Relaxed structures: NiSi on AlSb(110)

The contact is strained to fit the semiconductor's face, in one or more orientations, and the learned potential PET-MAD chose the terminations. DFT then relaxed each cell, with the semiconductor's middle held.

A periodic cell with two interfaces (Al28Ni30Sb26Si24), relaxed in r2SCAN:
108
Lattice="0 6.1803 0 -8.7402 0 0 -2.9082 -2.033 40.3988" pbc="T T T"
Al -8.74 0 1.093
Al -4.37 0 1.093
Sb -6.555 1.545 1.093
Sb -2.185 1.545 1.093
Al -6.555 3.09 3.278
Al -2.185 3.09 3.278
Sb -8.74 4.635 3.278
Sb -4.37 4.635 3.278
Al -8.74 0 5.463
Al -4.37 0 5.463
Sb -6.555 1.545 5.463
Sb -2.185 1.545 5.463
Al -6.553 3.11 7.618
Al -2.183 3.097 7.652
Sb -8.743 4.649 7.653
Sb -4.364 4.643 7.651
Al -8.751 0.048 9.823
Al -4.355 0.007 9.842
Sb -6.542 1.551 9.771
Sb -2.2 1.571 9.854
Al -6.467 3.209 11.845
Al -2.227 3.108 12.045
Sb -8.744 4.616 11.964
Sb -4.331 4.769 12.1
Sb -6.327 1.646 14.015
Al -9.167 -0.434 14.336
Sb -2.09 1.904 14.512
Al -4.771 -0.56 14.711
Al -7.761 3.781 15.413
Ni -2.526 -0.385 15.63
Ni -8.44 1.523 15.57
Ni -5.495 3.561 15.673
Ni -6.864 -0.366 16.116
Ni -4.149 1.523 16.09
Ni -1.212 3.701 16.165
Si -3.494 3.932 16.628
Si -9.286 -0.218 16.837
Si -6.449 1.861 16.853
Si -3.136 0.285 17.732
Si -8.958 2.306 17.712
Si -6.034 4.386 17.725
Ni -2.558 2.587 18.249
Ni -5.459 0.472 18.277
Ni -8.394 4.56 18.289
Ni -9.851 0.51 18.945
Ni -4.014 4.627 18.899
Ni -6.938 2.544 18.991
Si -7.486 0.22 19.433
Si -4.549 2.306 19.416
Si -1.673 4.364 19.435
Si -4.978 -0.204 20.465
Si -2.089 1.88 20.464
Si -7.907 3.924 20.487
Ni -2.624 -0.444 20.957
Ni -8.466 1.596 20.967
Ni -5.517 3.664 20.962
Ni -6.992 -0.463 21.6
Ni -4.077 1.603 21.615
Ni -9.91 3.68 21.624
Si -9.377 -0.176 22.124
Si -6.452 1.863 22.071
Si -3.518 3.919 22.116
Si -8.958 2.298 23.145
Si -6.018 4.352 23.139
Si -3.096 0.253 23.156
Ni -5.482 0.496 23.586
Ni -8.391 4.632 23.623
Ni -2.558 2.574 23.686
Ni -9.852 0.527 24.342
Ni -6.933 2.516 24.272
Ni -3.996 4.604 24.302
Si -4.581 2.336 24.85
Si -10.414 4.41 24.846
Si -7.502 0.258 24.863
Si -4.996 -0.192 25.723
Si -7.825 3.91 25.736
Si -2.037 1.888 25.958
Ni -8.495 1.651 26.417
Ni -2.681 -0.513 26.487
Ni -5.419 3.757 26.452
Ni -4.043 1.511 26.902
Ni -9.803 3.753 26.945
Ni -6.982 -0.528 27.009
Al -6.307 1.728 27.18
Al -3.304 3.57 27.857
Sb -9.369 -0.144 28.07
Al -7.719 3.693 28.243
Sb -4.862 -0.411 28.556
Al -9.513 1.059 30.537
Sb -2.873 2.723 30.476
Sb -7.29 2.567 30.618
Al -5.008 1.163 30.723
Sb -9.482 -0.472 32.733
Al -2.892 4.138 32.738
Sb -5.084 -0.504 32.792
Al -7.297 4.177 32.763
Al -9.463 1.057 34.936
Al -5.093 1.057 34.936
Sb -7.278 2.602 34.936
Sb -2.908 2.602 34.936
Sb -9.463 -0.488 37.121
Sb -5.093 -0.488 37.121
Al -7.278 4.147 37.121
Al -2.908 4.147 37.121
Al -9.463 1.057 39.306
Al -5.093 1.057 39.306
Sb -7.278 2.602 39.306
Sb -2.908 2.602 39.306

A periodic cell with two interfaces (Al44Ni48Sb42Si48), relaxed in r2SCAN:
182
Lattice="4.3701 6.1803 0 -8.7402 6.1803 0 4.9599 -2.1934 45.2496" pbc="T T T"
Al -4.37 6.18 1.092
Al 0 6.18 1.092
Al 4.37 6.18 1.092
Sb -6.555 7.725 1.092
Sb -2.185 7.725 1.092
Sb 2.185 7.725 1.092
Al -2.185 3.09 3.278
Al 2.185 3.09 3.278
Sb -4.37 4.635 3.278
Sb 0 4.635 3.278
Al -2.185 9.27 3.278
Sb -4.37 10.816 3.278
Al -4.37 6.18 5.463
Al 0 6.18 5.463
Al 4.37 6.18 5.463
Sb -6.555 7.725 5.463
Sb -2.185 7.725 5.463
Sb 2.185 7.725 5.463
Al -2.181 3.116 7.612
Al 2.196 3.096 7.635
Sb 4.377 4.638 7.622
Sb -4.391 4.631 7.671
Sb 0.017 4.644 7.656
Al -2.198 9.252 7.654
Sb 2.191 1.592 9.836
Al 4.412 6.203 9.777
Sb -2.203 7.631 9.797
Sb 2.218 7.751 9.773
Al -4.43 6.153 9.884
Al 0.027 6.192 9.851
Al -2.227 3.201 11.884
Al 2.191 3.254 11.934
Sb 4.48 4.584 11.876
Al -2.223 9.081 12.006
Sb -4.49 4.58 12.087
Sb -0.034 4.754 12.122
Sb 2.092 7.285 13.521
Al 4.531 6.129 14.032
Sb 1.978 1.964 14.244
Sb -2.642 7.807 14.479
Al -4.386 5.301 14.672
Al -1.372 3.312 14.804
Al 0.221 5.567 14.857
Ni -2.118 5.475 15.854
Ni -4.916 7.425 15.886
Ni 0.734 3.374 15.991
Ni -1.362 9.559 16.035
Ni 1.5 7.508 16.054
Si -3.479 3.541 16.247
Ni 4.473 5.409 16.23
Si -6.397 5.592 16.217
Si -0.515 1.402 16.331
Si 2.191 5.178 16.569
Si -3.702 9.364 16.642
Si -0.783 7.314 16.678
Si 2.471 2.576 17.353
Si -0.521 4.646 17.43
Si -3.385 6.676 17.449
Si -5.152 4.226 18.136
Si 0.724 0.113 18.237
Si -2.224 2.176 18.155
Ni -2.793 4.468 18.228
Ni 0.84 6.427 18.241
Ni -5.681 6.528 18.22
Ni 0.142 2.411 18.273
Ni 3.698 4.383 18.3
Ni -2.114 8.508 18.257
Ni 2.472 2.592 19.644
Ni 3.212 6.786 19.635
Ni 0.299 8.825 19.621
Ni -2.596 10.871 19.636
Si 4.805 2.814 19.742
Ni -0.469 4.675 19.673
Si 1.883 4.885 19.739
Ni -3.359 6.703 19.689
Si -1.015 6.951 19.749
Si 3.062 0.357 20.474
Si 0.147 2.429 20.509
Si -2.776 4.471 20.49
Si 4.816 5.931 21.085
Si 1.897 8.004 21.108
Si -1.006 10.06 21.093
Si 3.069 3.463 21.76
Si 0.154 5.533 21.771
Si -2.756 7.582 21.773
Ni 1.75 1.587 21.938
Ni 5.405 3.679 21.864
Ni 2.489 5.737 21.86
Ni -0.42 7.814 21.876
Ni -1.175 3.661 21.963
Ni -4.088 5.704 21.952
Ni 4.134 1.87 23.257
Ni 1.218 3.926 23.276
Ni -1.7 6.004 23.273
Ni 4.831 5.963 23.336
Ni -0.996 10.077 23.341
Si 2.8 -0.004 23.435
Si -0.112 2.056 23.446
Si -3.03 4.119 23.443
Ni 1.92 8.029 23.361
Si 5.427 3.699 24.111
Si 2.517 5.767 24.118
Si -0.416 7.84 24.13
Si 2.827 3.102 24.73
Si -0.109 5.15 24.716
Si -3.013 7.237 24.738
Si 1.092 0.629 25.446
Ni 3.425 0.86 25.527
Si -1.847 2.705 25.499
Si -4.771 4.749 25.46
Ni -2.436 4.986 25.533
Ni 0.514 2.913 25.559
Ni 4.132 4.928 25.581
Ni 1.185 7.001 25.581
Ni -1.734 9.066 25.608
Ni 6.501 5.244 26.935
Ni 3.688 7.322 26.929
Ni 2.823 3.103 26.995
Ni -0.074 5.172 26.963
Si 2.273 5.407 26.965
Ni -3.024 7.269 27.004
Ni 0.685 9.42 26.984
Si 5.155 3.384 27.107
Si -0.626 7.481 27.068
Si 3.426 0.861 27.779
Si 0.57 2.958 27.842
Si -2.37 5.125 27.755
Si -2.046 2.296 28.474
Si -0.729 10.601 28.583
Si 5.188 6.425 28.652
Si 3.413 4.126 28.992
Si 0.649 6.049 28.991
Ni 2.869 6.28 28.98
Si -2.323 8.203 28.964
Ni 5.773 4.218 29.208
Ni -0.815 4.25 29.208
Ni -0.055 8.347 29.157
Ni 2.22 2.096 29.324
Ni -3.686 6.33 29.346
Al -3.031 4.092 30.151
Al 2.71 -0.134 30.408
Al -1.377 6.352 30.553
Sb 4.46 2.456 30.84
Sb 0.389 2.83 30.962
Al 2.895 7.071 31.143
Sb 0.516 8.258 31.69
Sb 2.697 -0.66 33.097
Sb -1.622 5.595 33.2
Al 4.952 3.882 33.252
Al 0.618 4.12 33.282
Sb 2.876 5.517 33.315
Al -3.821 4.09 33.398
Al 2.73 0.872 35.338
Sb 4.951 2.368 35.426
Sb 0.606 2.483 35.401
Al -1.561 7.098 35.409
Al 2.817 7.099 35.451
Sb 0.621 8.645 35.502
Sb 2.758 -0.641 37.567
Al -3.777 4.018 37.646
Al 0.603 3.992 37.606
Al 4.952 3.973 37.589
Sb -1.579 5.541 37.596
Sb 2.785 5.539 37.617
Al 2.775 0.897 39.787
Sb 0.59 2.442 39.787
Sb 4.96 2.442 39.787
Al -1.595 7.077 39.787
Al 2.775 7.077 39.787
Sb 0.59 8.622 39.787
Sb 2.775 -0.648 41.972
Al -3.78 3.987 41.972
Al 0.59 3.987 41.972
Al 4.96 3.987 41.972
Sb -1.595 5.532 41.972
Sb 2.775 5.532 41.972
Al 2.775 0.897 44.157
Sb 0.59 2.442 44.157
Sb 4.96 2.442 44.157
Al -1.595 7.077 44.157
Al 2.775 7.077 44.157
Sb 0.59 8.622 44.157
